Relaxed crystal structures

NbIr (P4/mmm), relaxed in PBEsol:
{"group": "P4/mmm", "cell": {"a": 2.84, "c": 3.857}, "sites": [["Nb", "1a", 0, 0, 0], ["Ir", "1d", 0.5, 0.5, 0.5]]}

NbPt (P4/nmm), relaxed in r2SCAN:
{"group": "P4/nmm", "origin": 2, "cell": {"a": 2.809, "c": 8.384}, "sites": [["Pt", "2c", 0.25, 0.25, 0.1254], ["Nb", "2c", 0.25, 0.25, 0.6368]]}

Nb2Pt3 (I4/mmm), relaxed in r2SCAN:
{"group": "I4/mmm", "cell": {"a": 2.78, "c": 21.077}, "sites": [["Pt", "2a", 0, 0, 0], ["Pt", "4e", 0, 0, 0.4018], ["Nb", "4e", 0, 0, 0.1948]]}

NbTe (P63/m), relaxed in r2SCAN:
{"group": "P6_3/m", "cell": {"a": 9.478, "c": 4.73}, "sites": [["Nb", "6h", 0.1439, 0.2057, 0.25], ["Te", "6h", 0.3963, 0.1189, 0.25]]}

NbPt (Pmmm), relaxed in r2SCAN:
{"group": "Pmmm", "cell": {"a": 2.828, "b": 3.936, "c": 17.822}, "sites": [["Pt", "1a", 0, 0, 0], ["Pt", "2t", 0.5, 0.5, 0.0813], ["Nb", "2q", 0, 0, 0.1548], ["Pt", "2t", 0.5, 0.5, 0.2421], ["Nb", "2q", 0, 0, 0.3248], ["Nb", "2t", 0.5, 0.5, 0.4145], ["Pt", "1c", 0, 0, 0.5]]}

NbPt (P4/nmm), relaxed in r2SCAN:
{"group": "P4/nmm", "origin": 2, "cell": {"a": 2.807, "c": 16.598}, "sites": [["Pt", "2c", 0.25, 0.25, 0.0639], ["Nb", "2c", 0.25, 0.25, 0.8179], ["Pt", "2c", 0.25, 0.25, 0.3039], ["Nb", "2c", 0.25, 0.25, 0.5702]]}

NbPt (Pmmn), relaxed in r2SCAN:
{"group": "Pmmn", "origin": 2, "cell": {"a": 2.804, "b": 4.078, "c": 34.088}, "sites": [["Pt", "2a", 0.25, 0.25, 0.0217], ["Pt", "2a", 0.25, 0.25, 0.1039], ["Pt", "2a", 0.25, 0.25, 0.1861], ["Pt", "2a", 0.25, 0.25, 0.2687], ["Pt", "2a", 0.25, 0.25, 0.3512], ["Pt", "2a", 0.25, 0.25, 0.435], ["Nb", "2a", 0.25, 0.25, 0.9398], ["Nb", "2a", 0.25, 0.25, 0.855], ["Nb", "2a", 0.25, 0.25, 0.773], ["Nb", "2a", 0.25, 0.25, 0.6896], ["Nb", "2a", 0.25, 0.25, 0.6082], ["Nb", "2a", 0.25, 0.25, 0.5236]]}

NbAs (Pmmn), relaxed in r2SCAN:
{"group": "Pmmn", "origin": 2, "cell": {"a": 3.461, "b": 3.489, "c": 23.084}, "sites": [["Nb", "2a", 0.25, 0.25, 0.0401], ["Nb", "2a", 0.25, 0.25, 0.7087], ["Nb", "2b", 0.25, 0.75, 0.4181], ["Nb", "2b", 0.25, 0.75, 0.8355], ["As", "2a", 0.25, 0.25, 0.3332], ["As", "2a", 0.25, 0.25, 0.9197], ["As", "2b", 0.25, 0.75, 0.2062], ["As", "2b", 0.25, 0.75, 0.5384]]}

NbAs (Pmmn), relaxed in r2SCAN:
{"group": "Pmmn", "origin": 2, "cell": {"a": 3.455, "b": 3.49, "c": 28.947}, "sites": [["Nb", "2a", 0.25, 0.25, 0.032], ["As", "2a", 0.25, 0.25, 0.9359], ["Nb", "2b", 0.25, 0.75, 0.8688], ["As", "2b", 0.25, 0.75, 0.1645], ["Nb", "2a", 0.25, 0.25, 0.7675], ["As", "2a", 0.25, 0.25, 0.2656], ["Nb", "2b", 0.25, 0.75, 0.3335], ["As", "2b", 0.25, 0.75, 0.6332], ["Nb", "2a", 0.25, 0.25, 0.4347], ["As", "2a", 0.25, 0.25, 0.5306]]}

NbAs (Pmmn), relaxed in PBEsol:
{"group": "Pmmn", "origin": 2, "cell": {"a": 3.43, "b": 3.465, "c": 28.638}, "sites": [["Nb", "2a", 0.25, 0.25, 0.0321], ["As", "2a", 0.25, 0.25, 0.9356], ["Nb", "2b", 0.25, 0.75, 0.8684], ["As", "2b", 0.25, 0.75, 0.1647], ["Nb", "2a", 0.25, 0.25, 0.7672], ["As", "2a", 0.25, 0.25, 0.2655], ["Nb", "2b", 0.25, 0.75, 0.3334], ["As", "2b", 0.25, 0.75, 0.6335], ["Nb", "2a", 0.25, 0.25, 0.4344], ["As", "2a", 0.25, 0.25, 0.5305]]}

NbAs (P4/nmm), relaxed in r2SCAN:
{"group": "P4/nmm", "origin": 2, "cell": {"a": 3.444, "c": 5.897}, "sites": [["Nb", "2c", 0.25, 0.25, 0.1556], ["As", "2c", 0.25, 0.25, 0.674]]}
